Relaxed point defects in Ba3V2O8 (R-3m)

Each is one defect in a periodic cell, named by the atoms that it adds and removes. Nearby atoms may have rearranged, and its site needn't be the most stable one. Unless it was free, the lattice is the bulk crystal's, which may come from another functional.

One O vacancy (Ba18O47V12), relaxed in r2SCAN+U:
77
Lattice="-2.8963 -8.3609 7.1129 -11.5851 -6.6887 14.2258 -8.6889 -1.6722 -7.1129" pbc="T T T"
O -10.178 -4.147 -2.075
O -7.205 -4.144 -2.075
O -5.809 -1.724 -2.079
V -5.774 -3.355 -1.541
O -11.561 -6.751 -0.087
O -2.841 -1.613 -0.088
Ba -8.693 -5.17 0.041
Ba -0.023 -0.03 0.026
O -5.66 -3.413 0.148
V -11.596 -6.73 1.612
V -2.868 -1.668 1.611
O -13.058 -10.913 2.229
O -11.613 -8.339 2.212
O -12.997 -5.91 2.169
O -10.192 -5.943 2.201
O -7.191 -5.888 2.201
O -2.879 -3.292 2.161
Ba -5.79 -3.341 2.734
Ba -14.478 -8.365 2.774
Ba -8.703 -8.371 2.789
Ba -11.592 -10.044 4.449
Ba -8.689 -4.998 4.382
Ba -2.906 -5.026 4.391
O -15.997 -7.504 4.946
O -7.177 -7.48 4.944
O -11.594 -5.083 4.927
O -4.294 -2.473 4.917
O -14.459 -10.085 5.038
O -12.989 -7.513 5.024
O -10.198 -7.525 5.033
O -4.382 -7.488 4.979
O -5.767 -5.063 4.991
V -14.503 -11.717 5.57
V -11.592 -6.675 5.568
V -5.783 -6.684 5.55
O -17.417 -9.985 7.026
O -8.668 -5.042 7.007
Ba -17.356 -13.348 7.129
Ba -14.6 -8.287 7.156
Ba -8.56 -8.279 7.151
O -14.627 -11.789 7.26
O -5.824 -6.721 7.251
O -11.604 -6.561 7.259
V -17.41 -10.019 8.726
V -8.677 -5 8.706
V -11.588 -10.036 8.861
O -11.606 -11.721 9.21
O -13.053 -9.199 9.221
O -10.131 -9.187 9.211
O -18.87 -14.21 9.278
O -17.396 -11.639 9.29
O -18.807 -9.224 9.331
O -16.025 -9.196 9.31
O -7.154 -9.211 9.307
O -8.66 -6.605 9.311
Ba -14.479 -11.704 9.843
Ba -11.581 -6.693 9.848
Ba -20.281 -11.708 9.878
Ba -17.375 -13.373 11.499
Ba -14.463 -8.37 11.497
Ba -8.707 -8.369 11.493
O -15.986 -10.844 12.039
O -20.295 -13.453 12.056
O -12.988 -10.85 12.107
O -10.185 -10.843 12.091
O -11.593 -8.422 12.082
O -10.103 -5.842 12.103
V -20.286 -15.061 12.652
V -11.586 -10.035 12.669
O -17.42 -13.4 14.135
Ba -14.512 -11.729 14.237
O -20.233 -15.026 14.355
O -11.569 -10.013 14.367
V -17.384 -13.38 15.837
O -17.389 -14.986 16.429
O -15.98 -12.571 16.4
O -12.981 -12.56 16.386
